Relaxed point defects in MgCdO2 (R-3m)

Each is one defect in a periodic cell, named by the atoms that it adds and removes. Nearby atoms may have rearranged, and its site needn't be the most stable one. Unless it was free, the lattice is the bulk crystal's, which may come from another functional.

One interstitial O atom (Cd18Mg18O37, charge -2), loosely relaxed in r2SCAN:
73
Lattice="-3.1389 -7.2489 5.2389 -7.8472 -0.9061 -5.2389 0 -9.0611 -5.2389" pbc="T T T"
Cd -7.817 -8.143 -7.869
Cd -6.259 -10.855 -7.844
O -9.421 -12.659 -6.39
O -7.84 -9.962 -6.37
O -6.229 -7.255 -6.385
O -4.729 -9.984 -6.33
O -7.795 -4.52 -6.343
Mg -9.361 -9.045 -5.256
Mg -9.424 -14.512 -5.247
Mg -7.863 -11.759 -5.243
Mg -4.721 -11.78 -5.203
Mg -6.251 -9.064 -5.223
Mg -3.133 -9.069 -5.18
Mg -0.03 -9.064 -5.198
Mg -4.707 -6.37 -5.229
Mg -7.836 -6.326 -5.24
Mg -6.261 -3.63 -5.22
O -9.495 -16.333 -4.113
O -4.725 -13.586 -4.123
O -7.893 -13.512 -4.134
O -9.402 -10.858 -4.103
O -6.297 -10.875 -4.101
O -7.75 -8.15 -4.131
O -4.709 -8.179 -4.077
O -3.201 -5.504 -4.109
O -6.261 -5.45 -4.109
O -4.713 -2.743 -4.095
O -3.206 -10.897 -4.012
O -1.595 -8.102 -4.013
O -7.782 -2.732 -4.02
Cd -9.445 -7.261 -2.653
Cd -7.841 -15.409 -2.622
Cd -9.434 -12.683 -2.633
Cd -6.314 -12.716 -2.647
Cd -3.123 -12.728 -2.628
Cd -7.848 -9.955 -2.63
Cd -4.727 -9.981 -2.574
Cd -1.577 -9.959 -2.629
Cd -6.28 -7.247 -2.607
Cd -3.144 -7.238 -2.576
Cd -7.843 -4.516 -2.63
Cd -4.7 -4.536 -2.622
Cd -1.555 -4.504 -2.639
Cd -3.186 -1.838 -2.557
O -7.952 -6.31 -1.259
O -4.734 -11.888 -1.243
O -1.475 -6.253 -1.245
O -6.297 -14.508 -1.099
O -3.157 -14.503 -1.11
O -7.852 -11.783 -1.147
O -9.397 -9.079 -1.11
O -6.287 -9.062 -1.13
O -3.136 -9.056 -1.124
O -4.724 -6.336 -1.137
O -6.277 -3.62 -1.132
O -3.164 -3.618 -1.105
O -1.578 -0.908 -0.767
Mg -4.718 -13.59 0.02
Mg -6.298 -10.937 -0.015
Mg -3.121 -10.922 -0.02
Mg -7.904 -8.155 -0.01
Mg -4.71 -8.147 0.023
Mg -6.311 -5.394 -0.013
Mg -3.101 -5.381 -0.018
Mg -1.56 -2.69 0.039
O -4.711 -10.387 0.964
O -6.662 -7.03 0.97
O -2.777 -7.03 0.953
O -3.083 -12.735 1.101
O -1.532 -4.439 1.106
O -4.715 -8.146 1.893
Cd -3.095 -9.08 2.67
Cd -4.725 -6.276 2.675

One interstitial Mg atom (Cd18Mg19O36, charge +2), loosely relaxed in r2SCAN:
73
Lattice="-3.1389 -7.2489 5.2389 -7.8472 -0.9061 -5.2389 0 -9.0611 -5.2389" pbc="T T T"
Cd -6.395 -10.863 -7.873
Cd -7.854 -8.149 -7.852
O -9.39 -12.679 -6.371
O -7.864 -9.962 -6.379
O -6.288 -7.263 -6.358
O -4.749 -9.931 -6.322
O -7.867 -4.582 -6.319
Mg -7.841 -11.782 -5.255
Mg -3.148 -9.043 -5.255
Mg -9.383 -14.492 -5.231
Mg -4.745 -11.795 -5.185
Mg -6.302 -9.051 -5.25
Mg -7.874 -6.367 -5.233
Mg -4.736 -6.336 -5.232
Mg -6.272 -3.651 -5.173
O -3.12 -10.857 -4.161
O -1.56 -8.153 -4.153
O -9.397 -16.307 -4.074
O -7.81 -13.611 -4.102
O -4.72 -13.563 -4.122
O -9.382 -10.899 -4.141
O -6.28 -10.876 -4.117
O -7.887 -8.171 -4.104
O -4.716 -8.139 -4.078
O -6.299 -5.442 -4.106
O -3.137 -5.384 -4.097
O -7.884 -2.718 -4.149
O -4.742 -2.736 -4.132
Cd -4.682 -9.987 -2.689
Cd -6.327 -7.245 -2.666
Cd -3.097 -7.229 -2.68
Cd -7.831 -15.426 -2.611
Cd -9.376 -12.793 -2.618
Cd -6.338 -12.608 -2.604
Cd -3.071 -12.59 -2.621
Cd -7.771 -9.947 -2.637
Cd -1.564 -9.947 -2.646
Cd -9.432 -7.253 -2.606
Cd -4.753 -4.624 -2.62
Cd -7.855 -4.543 -2.613
Cd -1.574 -4.511 -2.597
Cd -3.541 -2.042 -2.461
Cd -4.699 -14.946 -2.441
O -1.576 -0.886 -1.344
O -6.27 -9.08 -1.168
O -3.124 -9.081 -1.189
O -4.708 -6.355 -1.16
O -6.254 -3.607 -1.166
O -6.332 -14.455 -1.081
O -3.081 -14.453 -1.074
O -7.893 -11.755 -1.146
O -4.702 -11.776 -1.144
O -9.386 -9.018 -1.093
O -7.815 -6.354 -1.12
O -1.595 -6.362 -1.132
O -3.133 -3.678 -1.083
Mg -4.693 -8.172 -0.375
Mg -6.283 -10.856 0.007
Mg -3.118 -10.865 -0.001
Mg -7.834 -8.15 0.011
Mg -1.575 -8.166 -0.012
Mg -10.975 -8.136 -0.013
Mg -3.146 -5.461 0.012
Mg -6.269 -5.449 0.005
Mg -1.576 -2.734 -0.011
Mg -4.694 -13.525 0.074
O -3.141 -12.646 1.164
O -4.702 -9.897 1.166
O -6.228 -7.291 1.176
O -3.199 -7.294 1.169
O -1.597 -4.557 1.168
Mg -4.713 -8.152 1.963
Cd -2.747 -9.297 2.767

One interstitial Cd atom (Cd19Mg18O36, charge +2), loosely relaxed in r2SCAN:
73
Lattice="-3.1389 -7.2489 5.2389 -7.8472 -0.9061 -5.2389 0 -9.0611 -5.2389" pbc="T T T"
Cd -6.418 -10.848 -7.87
Cd -7.847 -8.142 -7.848
O -9.383 -12.68 -6.371
O -7.857 -9.953 -6.376
O -6.279 -7.267 -6.361
O -4.739 -9.927 -6.313
O -7.871 -4.578 -6.311
Mg -7.834 -11.78 -5.27
Mg -9.402 -9.068 -5.269
Mg -6.293 -9.047 -5.252
Mg -10.98 -17.194 -5.227
Mg -9.382 -14.496 -5.238
Mg -4.741 -11.787 -5.173
Mg -3.152 -9.036 -5.221
Mg -7.872 -6.365 -5.238
Mg -4.74 -6.344 -5.234
Mg -6.283 -3.661 -5.164
O -4.723 -13.565 -4.166
O -9.363 -10.902 -4.176
O -4.751 -2.746 -4.174
O -9.406 -16.308 -4.075
O -7.809 -13.599 -4.122
O -6.28 -10.873 -4.132
O -3.145 -10.865 -4.12
O -7.866 -8.166 -4.117
O -4.722 -8.138 -4.074
O -1.562 -8.117 -4.106
O -6.299 -5.452 -4.117
O -3.156 -5.392 -4.107
O -7.864 -2.735 -4.106
Cd -4.689 -9.983 -2.677
Cd -7.747 -9.928 -2.656
Cd -6.329 -7.248 -2.664
Cd -3.107 -7.226 -2.662
Cd -7.827 -15.431 -2.614
Cd -9.37 -12.829 -2.63
Cd -6.364 -12.587 -2.625
Cd -3.043 -12.58 -2.622
Cd -1.563 -9.94 -2.641
Cd -9.434 -7.252 -2.621
Cd -4.762 -4.653 -2.63
Cd -7.854 -4.548 -2.617
Cd -1.571 -4.507 -2.606
Cd -10.491 -10.279 -2.475
Cd -3.648 -2.098 -2.468
Cd -4.704 -14.812 -2.427
O -4.713 -11.819 -1.179
O -7.914 -11.749 -1.17
O -6.269 -9.082 -1.175
O -3.125 -9.085 -1.189
O -4.71 -6.365 -1.162
O -1.574 -6.341 -1.154
O -6.237 -3.601 -1.181
O -6.346 -14.462 -1.074
O -3.079 -14.463 -1.064
O -9.401 -9.013 -1.097
O -7.835 -6.346 -1.149
O -3.122 -3.669 -1.085
O -1.575 -0.881 -1.01
Mg -4.694 -8.183 -0.347
Mg -6.295 -10.873 -0.015
Mg -3.106 -10.882 -0.018
Mg -7.858 -8.152 -0.012
Mg -6.276 -5.443 -0.014
Mg -3.134 -5.448 -0.007
Mg -1.574 -2.724 0.011
Mg -4.697 -13.52 0.095
O -4.697 -10.029 1.068
O -6.345 -7.233 1.087
O -3.078 -7.239 1.076
O -3.126 -12.651 1.154
O -1.593 -4.544 1.159
Cd -4.71 -8.147 2.138

One interstitial Cd atom (Cd19Mg18O36, charge +1, atomic moments summing to 0.8 μB), loosely relaxed in r2SCAN:
73
Lattice="-3.1389 -7.2489 5.2389 -7.8472 -0.9061 -5.2389 0 -9.0611 -5.2389" pbc="T T T"
Cd -6.4 -10.85 -7.868
Cd -7.844 -8.138 -7.852
O -9.385 -12.676 -6.372
O -7.856 -9.957 -6.379
O -6.275 -7.27 -6.36
O -4.757 -9.933 -6.3
O -7.865 -4.593 -6.291
Mg -7.833 -11.784 -5.27
Mg -9.399 -9.067 -5.279
Mg -9.38 -14.493 -5.233
Mg -4.745 -11.787 -5.175
Mg -6.296 -9.046 -5.247
Mg -3.152 -9.04 -5.218
Mg -7.873 -6.369 -5.234
Mg -4.743 -6.344 -5.225
Mg -6.283 -3.662 -5.16
O -4.726 -13.556 -4.161
O -9.353 -10.903 -4.181
O -4.752 -2.753 -4.165
O -9.405 -16.305 -4.073
O -7.811 -13.599 -4.121
O -6.285 -10.873 -4.129
O -3.15 -10.869 -4.11
O -7.865 -8.165 -4.12
O -4.723 -8.143 -4.071
O -1.56 -8.113 -4.098
O -6.294 -5.455 -4.111
O -3.155 -5.39 -4.103
O -7.857 -2.737 -4.094
Cd -4.691 -9.989 -2.673
Cd -7.76 -9.932 -2.657
Cd -6.333 -7.248 -2.66
Cd -3.106 -7.221 -2.662
Cd -7.805 -15.443 -2.617
Cd -9.369 -12.829 -2.628
Cd -6.364 -12.591 -2.622
Cd -3.049 -12.589 -2.621
Cd -1.562 -9.942 -2.649
Cd -9.462 -7.265 -2.626
Cd -4.757 -4.637 -2.627
Cd -7.854 -4.55 -2.616
Cd -1.571 -4.481 -2.613
Cd -10.497 -10.287 -2.462
Cd -3.618 -2.081 -2.456
Cd -4.711 -14.807 -2.404
O -7.915 -11.754 -1.162
O -4.716 -11.825 -1.178
O -6.277 -9.088 -1.184
O -3.119 -9.086 -1.205
O -4.715 -6.362 -1.176
O -7.85 -6.346 -1.159
O -1.566 -6.331 -1.167
O -6.248 -3.606 -1.175
O -6.358 -14.455 -1.052
O -9.393 -9.017 -1.084
O -3.135 -3.678 -1.073
O -3.077 -14.45 -1.044
O -1.582 -0.885 -0.99
Mg -4.693 -8.186 -0.364
Mg -3.138 -16.289 0.011
Mg -6.296 -10.876 -0.016
Mg -3.104 -10.879 -0.023
Mg -7.858 -8.152 -0.011
Mg -6.277 -5.442 -0.017
Mg -3.135 -5.445 -0.007
Mg -1.576 -2.721 0.013
Mg -4.698 -13.517 0.102
O -4.695 -10.03 1.026
O -6.344 -7.231 1.05
O -3.064 -7.232 1.025
O -3.122 -12.644 1.154
O -1.588 -4.541 1.161
Cd -4.688 -8.141 2.101

O in place of one Mg atom (Cd18Mg17O37, charge +2, atomic moments summing to 1.8 μB), relaxed in r2SCAN:
72
Lattice="-3.1389 -7.2489 5.2389 -7.8472 -0.9061 -5.2389 0 -9.0611 -5.2389" pbc="T T T"
Cd -6.316 -10.855 -7.928
Cd -7.849 -8.19 -7.929
O -9.412 -12.687 -6.389
O -7.829 -9.971 -6.412
O -4.63 -9.961 -6.385
O -6.29 -7.252 -6.378
O -7.869 -4.497 -6.394
Mg -7.833 -11.779 -5.271
Mg -4.695 -11.765 -5.272
Mg -9.41 -9.068 -5.257
Mg -6.304 -9.048 -5.264
Mg -9.427 -14.51 -5.227
Mg -3.251 -8.988 -5.154
Mg -7.853 -6.376 -5.242
Mg -4.734 -6.334 -5.236
Mg -6.291 -3.648 -5.25
O -7.824 -13.578 -4.118
O -4.691 -13.547 -4.128
O -9.39 -10.895 -4.14
O -3.115 -10.862 -4.126
O -6.274 -10.844 -4.12
O -7.872 -8.181 -4.103
O -4.76 -8.143 -4.09
O -6.302 -5.453 -4.107
O -3.167 -5.423 -4.115
O -4.753 -2.726 -4.131
O -9.274 -16.233 -4.03
O -1.749 -8.07 -4.017
O -7.866 -2.934 -4.005
Cd -7.794 -10.006 -2.669
Cd -3.214 -1.851 -2.696
Cd -7.82 -15.375 -2.597
Cd -9.42 -12.714 -2.632
Cd -6.273 -12.679 -2.63
Cd -3.131 -12.606 -2.649
Cd -4.701 -9.947 -2.602
Cd -1.543 -9.94 -2.65
Cd -9.453 -7.281 -2.57
Cd -6.307 -7.264 -2.617
Cd -3.2 -7.203 -2.569
Cd -7.845 -4.613 -2.568
Cd -1.574 -4.561 -2.628
Cd -4.728 -4.526 -2.628
O -9.285 -9.182 -1.266
O -3.155 -14.324 -1.245
O -7.855 -11.799 -1.164
O -6.262 -3.611 -1.155
O -3.1 -3.568 -1.159
O -6.258 -14.537 -1.147
O -4.724 -11.766 -1.146
O -6.293 -9.062 -1.133
O -3.141 -9.061 -1.128
O -7.856 -6.36 -1.125
O -1.58 -6.355 -1.13
O -4.711 -6.337 -1.112
O -1.428 -0.839 -0.929
O -0.48 -0.245 -0.201
Mg -4.714 -13.581 -0.001
Mg -6.302 -10.879 -0.015
Mg -3.14 -10.888 -0.017
Mg -7.875 -8.162 -0.004
Mg -4.712 -8.166 0.014
Mg -6.28 -5.428 0
Mg -3.134 -5.448 0.006
Mg -1.561 -2.855 0.065
O -3.145 -12.689 1.129
O -4.723 -9.959 1.16
O -6.237 -7.26 1.169
O -3.162 -7.276 1.188
O -1.584 -4.586 1.153
Cd -3.086 -9.13 2.551
Cd -4.699 -6.265 2.57

O in place of one Mg atom (Cd18Mg17O37, charge -2), loosely relaxed in r2SCAN:
72
Lattice="-3.1389 -7.2489 5.2389 -7.8472 -0.9061 -5.2389 0 -9.0611 -5.2389" pbc="T T T"
Cd -7.841 -8.196 -7.953
Cd -6.344 -10.845 -7.947
O -9.377 -12.618 -6.357
O -4.771 -9.982 -6.363
O -7.846 -9.945 -6.378
O -6.284 -7.238 -6.375
O -7.845 -4.529 -6.365
Mg -7.84 -11.771 -5.264
Mg -4.72 -11.769 -5.253
Mg -6.296 -9.051 -5.267
Mg -9.397 -9.042 -5.257
Mg -6.31 -3.563 -5.252
Mg -9.416 -14.507 -5.215
Mg -7.844 -6.368 -5.227
Mg -4.721 -6.321 -5.217
Mg -3.21 -9.007 -5.142
O -7.812 -13.553 -4.098
O -4.724 -13.579 -4.116
O -9.391 -10.887 -4.12
O -6.278 -10.872 -4.109
O -7.85 -8.151 -4.108
O -4.77 -8.148 -4.1
O -6.265 -5.466 -4.094
O -3.162 -5.394 -4.085
O -4.708 -2.721 -4.111
O -9.244 -16.214 -4.002
O -3.221 -10.887 -4.025
O -1.758 -8.051 -3.986
O -7.857 -2.93 -3.99
Cd -7.757 -10.001 -2.661
Cd -1.515 -9.928 -2.714
Cd -3.204 -1.836 -2.674
Cd -7.788 -15.392 -2.566
Cd -9.396 -12.703 -2.608
Cd -6.247 -12.677 -2.601
Cd -3.106 -12.591 -2.63
Cd -4.695 -9.938 -2.575
Cd -6.32 -7.269 -2.608
Cd -3.189 -7.199 -2.56
Cd -7.867 -4.603 -2.564
Cd -4.747 -4.522 -2.615
Cd -1.57 -4.529 -2.611
Cd -9.51 -7.315 -2.487
O -3.081 -14.214 -1.21
O -9.126 -9.158 -1.235
O -1.534 -6.333 -1.156
O -6.265 -14.508 -1.103
O -7.827 -11.823 -1.13
O -4.735 -11.746 -1.099
O -3.114 -9.065 -1.124
O -6.198 -9.043 -1.089
O -7.817 -6.338 -1.096
O -4.722 -6.339 -1.125
O -3.162 -3.679 -1.118
O -6.265 -3.611 -1.133
O -2.026 -1.165 -0.947
Mg -4.667 -13.631 0.01
Mg -6.275 -10.88 0.005
Mg -3.109 -10.869 -0.011
Mg -4.677 -8.151 0.034
Mg -7.864 -8.146 0.004
Mg -6.267 -5.426 0.023
Mg -3.119 -5.445 0.012
Mg -1.538 -2.815 0.071
O -3.106 -7.24 1.076
O -1.574 -4.596 1.139
O -3.128 -12.659 1.154
O -4.684 -9.961 1.174
O -6.211 -7.239 1.164
Cd -3.022 -9.097 2.578
Cd -4.651 -6.247 2.605
O -3.884 -7.715 4.023

O in place of one Mg atom (Cd18Mg17O37, charge -4), loosely relaxed in r2SCAN:
72
Lattice="-3.1389 -7.2489 5.2389 -7.8472 -0.9061 -5.2389 0 -9.0611 -5.2389" pbc="T T T"
O -7.952 -9.956 -9.106
Cd -6.382 -10.821 -8.06
Cd -7.876 -8.214 -7.982
O -7.853 -4.614 -6.482
O -9.421 -12.636 -6.364
O -4.749 -10.008 -6.392
O -6.327 -7.261 -6.411
O -7.86 -9.973 -6.188
Mg -7.837 -11.755 -5.278
Mg -4.71 -11.779 -5.292
Mg -6.31 -9.076 -5.298
Mg -7.859 -6.363 -5.251
Mg -6.268 -3.658 -5.291
Mg -9.422 -14.498 -5.241
Mg -9.401 -9.067 -5.23
Mg -3.118 -9.069 -5.236
Mg -4.677 -6.366 -5.237
O -7.787 -13.464 -4.164
O -4.849 -8.216 -4.169
O -6.188 -5.56 -4.152
O -4.697 -2.695 -4.17
O -8.927 -16.036 -4.123
O -4.7 -13.597 -4.119
O -9.464 -10.883 -4.065
O -6.231 -10.881 -4.087
O -3.149 -10.891 -4.147
O -7.887 -8.135 -4.078
O -2.144 -7.791 -4.118
O -3.203 -5.265 -4.135
O -7.799 -3.323 -4.135
Cd -9.4 -12.742 -2.661
Cd -6.236 -12.674 -2.654
Cd -3.093 -12.623 -2.687
Cd -7.801 -10.006 -2.691
Cd -4.658 -9.926 -2.651
Cd -1.529 -9.932 -2.671
Cd -6.284 -7.284 -2.662
Cd -1.595 -4.563 -2.657
Cd -4.776 -4.488 -2.662
Cd -3.214 -1.824 -2.679
Cd -7.755 -15.379 -2.563
Cd -7.856 -4.637 -2.564
Cd -9.474 -7.296 -2.529
Cd -3.246 -7.165 -2.532
O -9.234 -9.164 -1.255
O -6.307 -14.446 -1.214
O -3.139 -14.287 -1.248
O -7.835 -11.809 -1.173
O -4.72 -11.729 -1.159
O -7.771 -6.337 -1.188
O -6.236 -3.608 -1.151
O -1.744 -1.014 -1.244
O -3.141 -9.079 -1.117
O -6.222 -9.043 -1.139
O -1.561 -6.354 -1.137
O -4.706 -6.33 -1.122
O -3.152 -3.672 -1.146
Mg -4.707 -13.571 -0.021
Mg -3.131 -10.855 0.003
Mg -6.274 -10.841 -0.039
Mg -4.68 -8.168 0.033
Mg -7.845 -8.138 -0.033
Mg -6.259 -5.437 0.028
Mg -3.136 -5.45 0.014
Mg -1.533 -2.727 -0.026
O -3.149 -12.662 1.088
O -4.693 -9.966 1.127
O -3.124 -7.281 1.125
O -6.119 -7.229 1.124
O -1.63 -4.658 1.116
Cd -3.145 -9.035 2.714
Cd -4.629 -6.379 2.714

O in place of one Mg atom (Cd18Mg17O37, charge +1, atomic moments summing to 0.9 μB), loosely relaxed in r2SCAN:
72
Lattice="-3.1389 -7.2489 5.2389 -7.8472 -0.9061 -5.2389 0 -9.0611 -5.2389" pbc="T T T"
Cd -6.331 -10.864 -7.936
Cd -7.869 -8.187 -7.93
O -9.397 -12.673 -6.386
O -7.825 -9.96 -6.415
O -4.626 -9.961 -6.398
O -6.285 -7.26 -6.395
O -7.869 -4.517 -6.393
Mg -7.835 -11.778 -5.273
Mg -4.703 -11.763 -5.275
Mg -9.408 -9.066 -5.255
Mg -6.3 -9.055 -5.266
Mg -6.3 -3.629 -5.263
Mg -9.435 -14.51 -5.241
Mg -3.244 -8.988 -5.15
Mg -7.861 -6.379 -5.241
Mg -4.733 -6.333 -5.236
O -7.825 -13.579 -4.116
O -4.699 -13.552 -4.132
O -9.395 -10.901 -4.142
O -6.26 -10.855 -4.134
O -3.125 -10.858 -4.13
O -7.866 -8.167 -4.116
O -4.772 -8.145 -4.1
O -6.295 -5.459 -4.116
O -3.167 -5.414 -4.113
O -4.749 -2.724 -4.132
O -9.269 -16.232 -4.028
O -1.763 -8.056 -4.01
O -7.873 -2.924 -4.019
Cd -7.791 -9.999 -2.668
Cd -1.543 -9.939 -2.66
Cd -3.209 -1.855 -2.69
Cd -7.817 -15.375 -2.598
Cd -9.413 -12.704 -2.634
Cd -6.266 -12.667 -2.633
Cd -3.129 -12.608 -2.647
Cd -4.708 -9.945 -2.601
Cd -6.312 -7.266 -2.616
Cd -3.214 -7.203 -2.558
Cd -7.853 -4.616 -2.575
Cd -1.573 -4.561 -2.626
Cd -4.734 -4.532 -2.628
Cd -9.457 -7.294 -2.548
O -9.282 -9.171 -1.256
O -3.154 -14.316 -1.244
O -7.848 -11.818 -1.156
O -6.261 -3.608 -1.159
O -3.103 -3.573 -1.153
O -6.27 -14.534 -1.149
O -4.727 -11.755 -1.134
O -6.266 -9.054 -1.112
O -3.137 -9.064 -1.128
O -7.847 -6.36 -1.11
O -4.726 -6.327 -1.107
O -1.579 -6.348 -1.132
O -1.465 -0.856 -0.937
O -0.482 -0.301 -0.21
Mg -4.706 -13.594 -0.007
Mg -6.299 -10.879 -0.013
Mg -3.129 -10.881 -0.021
Mg -7.881 -8.17 -0.021
Mg -4.708 -8.164 0.017
Mg -6.274 -5.424 0.009
Mg -3.136 -5.45 0.014
Mg -1.556 -2.858 0.071
O -3.141 -12.688 1.128
O -1.592 -4.595 1.148
O -4.713 -9.956 1.176
O -6.237 -7.256 1.191
O -3.162 -7.278 1.175
Cd -3.061 -9.115 2.571
Cd -4.677 -6.258 2.584

O in place of one Mg atom (Cd18Mg17O37, charge -1, atomic moments summing to 0.9 μB), loosely relaxed in r2SCAN:
72
Lattice="-3.1389 -7.2489 5.2389 -7.8472 -0.9061 -5.2389 0 -9.0611 -5.2389" pbc="T T T"
Cd -6.344 -10.846 -7.956
Cd -7.851 -8.209 -7.951
O -9.399 -12.654 -6.362
O -7.836 -9.957 -6.384
O -4.695 -9.974 -6.366
O -6.295 -7.244 -6.378
O -7.86 -4.509 -6.382
Mg -7.836 -11.782 -5.272
Mg -4.713 -11.763 -5.259
Mg -9.4 -9.057 -5.259
Mg -6.292 -9.056 -5.269
Mg -9.426 -14.524 -5.217
Mg -7.848 -6.375 -5.228
Mg -4.727 -6.33 -5.222
Mg -6.315 -3.602 -5.237
Mg -3.215 -8.997 -5.125
O -7.814 -13.558 -4.107
O -4.711 -13.563 -4.128
O -9.387 -10.898 -4.131
O -6.262 -10.868 -4.12
O -3.184 -10.872 -4.061
O -7.863 -8.162 -4.104
O -4.775 -8.15 -4.099
O -6.269 -5.471 -4.104
O -3.165 -5.392 -4.096
O -4.722 -2.724 -4.118
O -9.258 -16.222 -4.011
O -1.764 -8.049 -3.987
O -7.864 -2.935 -3.995
Cd -7.762 -10.006 -2.662
Cd -1.512 -9.925 -2.709
Cd -3.202 -1.833 -2.668
Cd -7.804 -15.383 -2.577
Cd -9.402 -12.71 -2.615
Cd -6.256 -12.677 -2.614
Cd -3.12 -12.599 -2.628
Cd -4.7 -9.939 -2.581
Cd -6.31 -7.265 -2.613
Cd -3.195 -7.206 -2.554
Cd -7.857 -4.605 -2.563
Cd -4.734 -4.52 -2.615
Cd -1.571 -4.542 -2.611
Cd -9.475 -7.297 -2.522
O -3.138 -14.273 -1.225
O -9.212 -9.184 -1.244
O -6.254 -14.522 -1.123
O -7.835 -11.823 -1.136
O -4.738 -11.746 -1.107
O -3.127 -9.067 -1.114
O -6.24 -9.041 -1.096
O -7.836 -6.36 -1.104
O -4.72 -6.331 -1.114
O -1.552 -6.335 -1.132
O -6.255 -3.609 -1.147
O -3.123 -3.616 -1.125
O -1.824 -1.051 -0.959
Mg -4.697 -13.623 0.016
Mg -6.286 -10.875 0.002
Mg -3.115 -10.877 -0.015
Mg -7.893 -8.155 0.009
Mg -4.692 -8.157 0.03
Mg -6.274 -5.42 0.014
Mg -3.125 -5.439 0.01
Mg -1.539 -2.826 0.099
O -3.138 -12.674 1.145
O -3.133 -7.259 1.135
O -1.589 -4.604 1.147
O -4.687 -9.951 1.188
O -6.205 -7.239 1.177
Cd -3.032 -9.102 2.57
Cd -4.666 -6.236 2.582
O -3.738 -7.607 4.226

O in place of one Mg atom (Cd18Mg17O37, charge -3, atomic moments summing to 0.9 μB), loosely relaxed in r2SCAN:
72
Lattice="-3.1389 -7.2489 5.2389 -7.8472 -0.9061 -5.2389 0 -9.0611 -5.2389" pbc="T T T"
Cd -6.448 -10.802 -8.105
Cd -7.881 -8.223 -7.999
O -4.741 -9.994 -6.39
O -6.312 -7.266 -6.424
O -7.834 -4.583 -6.441
O -9.41 -12.661 -6.348
O -7.833 -9.979 -6.296
Mg -7.819 -11.774 -5.271
Mg -4.704 -11.772 -5.301
Mg -6.281 -9.075 -5.306
Mg -7.843 -6.37 -5.261
Mg -6.242 -3.664 -5.294
Mg -9.424 -14.529 -5.233
Mg -9.391 -9.06 -5.237
Mg -3.069 -9.06 -5.233
Mg -4.677 -6.36 -5.243
O -4.793 -8.2 -4.153
O -4.698 -2.691 -4.163
O -9.074 -16.145 -4.058
O -4.699 -13.597 -4.114
O -7.803 -13.521 -4.147
O -9.435 -10.879 -4.093
O -6.244 -10.882 -4.104
O -3.13 -10.88 -4.136
O -0.452 -9.072 -4.056
O -7.865 -8.153 -4.103
O -2.047 -7.743 -4.116
O -6.204 -5.557 -4.142
O -3.199 -5.281 -4.123
O -7.714 -3.206 -4.064
Cd -9.4 -12.727 -2.653
Cd -6.24 -12.678 -2.657
Cd -3.106 -12.64 -2.698
Cd -7.796 -10.005 -2.685
Cd -4.674 -9.933 -2.652
Cd -6.287 -7.286 -2.653
Cd -4.772 -4.478 -2.656
Cd -3.222 -1.831 -2.666
Cd -7.755 -15.39 -2.575
Cd -1.59 -10.012 -2.559
Cd -7.843 -4.658 -2.564
Cd -1.588 -4.546 -2.638
Cd -9.468 -7.3 -2.539
Cd -3.245 -7.16 -2.533
O -9.238 -9.162 -1.251
O -1.734 -1.017 -1.261
O -6.29 -14.446 -1.207
O -3.13 -14.289 -1.25
O -7.826 -11.811 -1.173
O -4.71 -11.721 -1.159
O -3.136 -9.066 -1.115
O -6.22 -9.044 -1.141
O -7.806 -6.354 -1.148
O -1.546 -6.359 -1.149
O -4.715 -6.329 -1.124
O -3.146 -3.673 -1.141
O -6.249 -3.617 -1.148
Mg -4.693 -13.519 -0.053
Mg -3.13 -10.858 0.02
Mg -6.27 -10.841 -0.028
Mg -4.69 -8.16 0.039
Mg -7.847 -8.144 -0.024
Mg -6.25 -5.438 0.024
Mg -3.123 -5.433 0.013
Mg -1.487 -2.682 -0.005
O -3.138 -12.672 1.109
O -4.683 -9.966 1.134
O -3.118 -7.263 1.121
O -6.166 -7.229 1.124
O -1.583 -4.616 1.116
Cd -3.136 -9.03 2.701
Cd -4.632 -6.382 2.711

O in place of one Cd atom (Cd17Mg18O37, charge +2), loosely relaxed in r2SCAN:
72
Lattice="-3.1389 -7.2489 5.2389 -7.8472 -0.9061 -5.2389 0 -9.0611 -5.2389" pbc="T T T"
Cd -7.847 -8.16 -7.86
Cd -6.273 -10.874 -7.837
O -9.426 -12.694 -6.378
O -7.837 -9.96 -6.391
O -4.713 -9.97 -6.375
O -6.226 -7.178 -6.425
O -7.776 -4.5 -6.404
Mg -9.436 -14.51 -5.27
Mg -4.673 -11.805 -5.262
Mg -7.813 -6.323 -5.263
Mg -7.848 -11.757 -5.212
Mg -9.353 -9.068 -5.198
Mg -6.327 -9.112 -5.182
Mg -3.154 -9.103 -5.225
Mg -0.065 -9.011 -5.219
Mg -6.359 -3.553 -5.154
Mg -4.723 -6.518 -5.134
O -9.447 -10.915 -4.173
O -6.258 -10.933 -4.15
O -7.818 -8.064 -4.178
O -6.222 -5.408 -4.173
O -3.196 -5.416 -4.19
O -9.423 -16.319 -4.114
O -7.853 -13.588 -4.085
O -3.144 -10.895 -4.099
O -4.726 -8.214 -4.075
O -1.604 -8.139 -4.11
O -7.87 -2.695 -4.083
O -4.706 -2.74 -4.109
Cd -9.465 -12.697 -2.715
Cd -6.235 -12.72 -2.7
Cd -7.847 -15.419 -2.619
Cd -3.113 -12.711 -2.641
Cd -4.812 -9.989 -2.621
Cd -1.603 -9.97 -2.607
Cd -6.345 -7.371 -2.606
Cd -9.34 -7.336 -2.639
Cd -3.142 -7.263 -2.608
Cd -7.843 -4.557 -2.621
Cd -4.71 -4.563 -2.631
Cd -1.579 -4.535 -2.631
Cd -3.117 -1.804 -2.607
O -7.89 -10.293 -2.188
O -7.852 -11.339 -1.378
O -6.328 -14.464 -1.151
O -3.137 -14.504 -1.168
O -4.77 -11.784 -1.168
O -4.701 -6.36 -1.163
O -1.553 -6.325 -1.173
O -3.118 -3.63 -1.158
O -3.141 -9.08 -1.139
O -7.837 -6.342 -1.128
O -6.291 -3.643 -1.146
O -1.561 -0.905 -1.136
O -9.427 -9.029 -1.026
O -6.208 -9.034 -1.016
Mg -4.744 -13.592 -0.021
Mg -3.164 -10.883 -0.042
Mg -7.82 -8.176 0.003
Mg -4.636 -8.128 0.025
Mg -6.257 -5.458 -0.022
Mg -3.105 -5.443 -0.011
Mg -1.575 -2.709 -0.006
Mg -6.194 -10.802 0.073
O -3.187 -12.7 1.101
O -6.265 -7.253 1.149
O -3.103 -7.252 1.14
O -4.683 -4.558 1.108
O -1.533 -4.51 1.118
O -4.67 -9.959 1.163
Cd -3.018 -9.052 2.615
Cd -4.688 -6.354 2.624
